Relaxed structures from a DFT study of Ru(cyclo[C(CH2)CHCHCHCH]) adsorbed on Ru(0001)

They can include metastable forms and reference structures, such as a clean host or a free molecule. Learned potentials proposed many of the starting structures, and made any amorphous part.

A slab (C6H6Ru65), relaxed in rev-vdW-DF2 with the first 32 atoms held:
77
Lattice="10.8425 0 0 -5.4212 9.3898 0 0 0 25" pbc="T T F"
Ru 0 1.565 6
Ru 2.711 1.565 6
Ru 5.421 1.565 6
Ru 8.132 1.565 6
Ru -1.355 3.912 6
Ru 1.355 3.912 6
Ru 4.066 3.912 6
Ru 6.777 3.912 6
Ru -2.711 6.26 6
Ru 0 6.26 6
Ru 2.711 6.26 6
Ru 5.421 6.26 6
Ru -4.066 8.607 6
Ru -1.355 8.607 6
Ru 1.355 8.607 6
Ru 4.066 8.607 6
Ru 1.355 0.783 8.138
Ru 4.066 0.783 8.138
Ru 6.777 0.783 8.138
Ru 9.487 0.783 8.138
Ru 0 3.13 8.138
Ru 2.711 3.13 8.138
Ru 5.421 3.13 8.138
Ru 8.132 3.13 8.138
Ru -1.355 5.477 8.138
Ru 1.355 5.477 8.138
Ru 4.066 5.477 8.138
Ru 6.777 5.477 8.138
Ru -2.711 7.825 8.138
Ru 0 7.825 8.138
Ru 2.711 7.825 8.138
Ru 5.421 7.825 8.138
Ru 6.79 3.909 10.25
Ru 0.008 1.561 10.26
Ru 2.719 1.563 10.272
Ru 5.427 1.56 10.26
Ru 8.139 1.558 10.284
Ru -1.353 3.907 10.274
Ru 1.365 3.912 10.269
Ru 4.076 3.912 10.268
Ru -2.707 6.254 10.272
Ru 0.013 6.27 10.265
Ru 2.715 6.256 10.262
Ru 5.433 6.263 10.251
Ru -4.063 8.604 10.274
Ru -1.336 8.604 10.26
Ru 1.364 8.607 10.273
Ru 4.074 8.606 10.282
Ru 1.364 0.776 12.331
Ru 4.051 0.792 12.325
Ru 6.791 0.804 12.329
Ru 9.5 0.787 12.332
Ru 0 3.136 12.326
Ru 2.722 3.131 12.333
Ru 5.424 3.126 12.334
Ru 8.127 3.129 12.346
Ru 1.355 5.455 12.327
Ru 4.07 5.477 12.336
Ru 2.741 7.82 12.326
Ru 5.429 7.812 12.349
Ru -1.247 5.402 12.351
Ru 6.668 5.407 12.395
Ru 0.029 7.84 12.407
Ru -2.713 7.957 12.354
Ru -2.803 6.202 14.161
C 0.121 7.861 14.62
H 1.068 7.364 14.877
H 0.181 8.927 14.884
C -1.021 7.21 15.27
H -0.361 5.069 15.473
H -2.523 8.871 15.498
C -1.133 5.818 15.632
C -2.272 7.823 15.644
C -2.392 5.603 16.278
C -3.097 6.846 16.286
H 8.088 4.656 16.669
H 6.748 7.014 16.684

A slab (C6H6Ru65), relaxed in rev-vdW-DF2 with the first 32 atoms held:
77
Lattice="10.8425 0 0 -5.4212 9.3898 0 0 0 25" pbc="T T F"
Ru 0 1.565 6
Ru 2.711 1.565 6
Ru 5.421 1.565 6
Ru 8.132 1.565 6
Ru -1.355 3.912 6
Ru 1.355 3.912 6
Ru 4.066 3.912 6
Ru 6.777 3.912 6
Ru -2.711 6.26 6
Ru 0 6.26 6
Ru 2.711 6.26 6
Ru 5.421 6.26 6
Ru -4.066 8.607 6
Ru -1.355 8.607 6
Ru 1.355 8.607 6
Ru 4.066 8.607 6
Ru 1.355 0.783 8.138
Ru 4.066 0.783 8.138
Ru 6.777 0.783 8.138
Ru 9.487 0.783 8.138
Ru 0 3.13 8.138
Ru 2.711 3.13 8.138
Ru 5.421 3.13 8.138
Ru 8.132 3.13 8.138
Ru -1.355 5.477 8.138
Ru 1.355 5.477 8.138
Ru 4.066 5.477 8.138
Ru 6.777 5.477 8.138
Ru -2.711 7.825 8.138
Ru 0 7.825 8.138
Ru 2.711 7.825 8.138
Ru 5.421 7.825 8.138
Ru 5.44 1.555 10.246
Ru -2.693 6.248 10.246
Ru 0.004 1.563 10.282
Ru 2.716 1.558 10.27
Ru 8.148 1.559 10.273
Ru -1.342 3.901 10.273
Ru 1.363 3.903 10.277
Ru 4.073 3.907 10.266
Ru 6.782 3.909 10.262
Ru 2.729 6.249 10.26
Ru 0.004 6.263 10.28
Ru 5.429 6.256 10.266
Ru -4.058 8.606 10.27
Ru -1.358 8.609 10.267
Ru 1.354 8.602 10.281
Ru 4.077 8.605 10.277
Ru 6.805 0.821 12.324
Ru 9.5 0.779 12.334
Ru 0.009 3.119 12.334
Ru 2.726 3.121 12.335
Ru 5.421 3.122 12.329
Ru 8.135 3.128 12.33
Ru -1.375 5.433 12.323
Ru 4.105 5.455 12.324
Ru 6.783 5.48 12.328
Ru 5.436 7.815 12.335
Ru 1.373 0.772 12.365
Ru 4.076 0.919 12.382
Ru 1.347 5.468 12.351
Ru -2.826 7.746 12.379
Ru 0.116 7.758 12.376
Ru 2.715 7.837 12.35
C 1.26 7.089 14.178
Ru -1.517 8.698 14.157
H 1.371 5.983 14.399
H 2.268 7.549 14.406
C 0.237 7.668 15.083
H 6.395 0.385 15.42
H -1.223 5.972 15.372
C -0.954 7.008 15.571
C 0.21 9.02 15.598
C -1.719 7.953 16.307
C -1 9.196 16.323
H 4.1 0.724 16.809
H -2.679 7.763 16.778

A slab (C6H6Ru65), relaxed in rev-vdW-DF2 with the first 32 atoms held:
77
Lattice="10.8425 0 0 -5.4212 9.3898 0 0 0 25" pbc="T T F"
Ru 0 1.565 6
Ru 2.711 1.565 6
Ru 5.421 1.565 6
Ru 8.132 1.565 6
Ru -1.355 3.912 6
Ru 1.355 3.912 6
Ru 4.066 3.912 6
Ru 6.777 3.912 6
Ru -2.711 6.26 6
Ru 0 6.26 6
Ru 2.711 6.26 6
Ru 5.421 6.26 6
Ru -4.066 8.607 6
Ru -1.355 8.607 6
Ru 1.355 8.607 6
Ru 4.066 8.607 6
Ru 1.355 0.783 8.138
Ru 4.066 0.783 8.138
Ru 6.777 0.783 8.138
Ru 9.487 0.783 8.138
Ru 0 3.13 8.138
Ru 2.711 3.13 8.138
Ru 5.421 3.13 8.138
Ru 8.132 3.13 8.138
Ru -1.355 5.477 8.138
Ru 1.355 5.477 8.138
Ru 4.066 5.477 8.138
Ru 6.777 5.477 8.138
Ru -2.711 7.825 8.138
Ru 0 7.825 8.138
Ru 2.711 7.825 8.138
Ru 5.421 7.825 8.138
Ru -4.059 8.619 10.247
Ru 1.361 8.616 10.247
Ru 0 1.559 10.274
Ru 2.72 1.571 10.273
Ru 5.426 1.568 10.274
Ru 8.145 1.559 10.279
Ru -1.351 3.922 10.264
Ru 1.364 3.913 10.277
Ru 4.072 3.904 10.282
Ru 6.78 3.912 10.276
Ru -2.704 6.259 10.265
Ru 0.006 6.26 10.265
Ru 2.72 6.257 10.268
Ru 5.421 6.256 10.274
Ru -1.348 8.603 10.265
Ru 4.071 8.593 10.273
Ru 1.403 0.785 12.322
Ru 4.068 0.78 12.33
Ru 6.74 0.78 12.324
Ru 2.722 3.136 12.334
Ru 5.42 3.139 12.334
Ru -1.35 5.516 12.325
Ru 1.355 5.488 12.335
Ru 6.777 5.49 12.334
Ru -2.719 7.828 12.33
Ru 0.008 7.824 12.331
Ru 9.493 0.916 12.376
Ru 0.014 3.128 12.351
Ru 8.123 3.125 12.356
Ru 4.068 5.486 12.363
Ru 2.59 7.755 12.381
Ru 5.542 7.762 12.377
C 9.489 2.238 14.186
Ru 4.061 8.424 14.159
H -0.452 2.884 14.409
H 8.586 2.884 14.41
C 9.489 1.063 15.09
H 0.843 0.643 15.399
H 7.293 0.649 15.408
C -0.191 0.359 15.588
C 8.327 0.362 15.593
C 3.35 8.613 16.317
C 4.786 8.611 16.314
H 2.711 7.876 16.795
H 5.426 7.872 16.79

A slab (C6H6Ru65), relaxed in rev-vdW-DF2 with the first 32 atoms held:
77
Lattice="10.8425 0 0 -5.4212 9.3898 0 0 0 25" pbc="T T F"
Ru 0 1.565 6
Ru 2.711 1.565 6
Ru 5.421 1.565 6
Ru 8.132 1.565 6
Ru -1.355 3.912 6
Ru 1.355 3.912 6
Ru 4.066 3.912 6
Ru 6.777 3.912 6
Ru -2.711 6.26 6
Ru 0 6.26 6
Ru 2.711 6.26 6
Ru 5.421 6.26 6
Ru -4.066 8.607 6
Ru -1.355 8.607 6
Ru 1.355 8.607 6
Ru 4.066 8.607 6
Ru 1.355 0.783 8.138
Ru 4.066 0.783 8.138
Ru 6.777 0.783 8.138
Ru 9.487 0.783 8.138
Ru 0 3.13 8.138
Ru 2.711 3.13 8.138
Ru 5.421 3.13 8.138
Ru 8.132 3.13 8.138
Ru -1.355 5.477 8.138
Ru 1.355 5.477 8.138
Ru 4.066 5.477 8.138
Ru 6.777 5.477 8.138
Ru -2.711 7.825 8.138
Ru 0 7.825 8.138
Ru 2.711 7.825 8.138
Ru 5.421 7.825 8.138
Ru -1.357 3.897 10.238
Ru 0.011 6.263 10.238
Ru -4.05 8.605 10.248
Ru 0.013 1.56 10.277
Ru 2.717 1.564 10.273
Ru 5.427 1.558 10.274
Ru 8.139 1.56 10.276
Ru 1.36 3.914 10.261
Ru 4.074 3.913 10.274
Ru 6.782 3.907 10.277
Ru -2.702 6.258 10.272
Ru 2.721 6.256 10.267
Ru 5.422 6.261 10.27
Ru -1.367 8.598 10.287
Ru 1.365 8.608 10.28
Ru 4.057 8.604 10.265
Ru 4.085 0.793 12.334
Ru 6.781 0.783 12.333
Ru 9.468 0.807 12.319
Ru -0.004 3.137 12.328
Ru 2.715 3.139 12.322
Ru 5.411 3.128 12.336
Ru -1.248 5.426 12.324
Ru 1.364 5.484 12.333
Ru 4.082 5.47 12.33
Ru -0.012 7.818 12.333
Ru 2.706 7.816 12.33
Ru 1.381 0.788 12.351
Ru 8.144 3.154 12.359
Ru 6.709 5.401 12.362
Ru 5.398 7.847 12.354
Ru -2.745 7.891 12.436
H 5.553 8.316 14.225
C -4.147 8.511 14.166
Ru -2.399 5.951 14.268
H 1.368 0.195 14.487
C -3.557 7.579 15.15
H 5.644 6.045 15.315
C 6.655 6.351 15.575
H -1.486 8.377 15.584
C -2.219 7.584 15.71
C 7.593 5.604 16.342
C -2.039 6.363 16.436
H 7.422 4.619 16.767
H -1.132 6.06 16.953
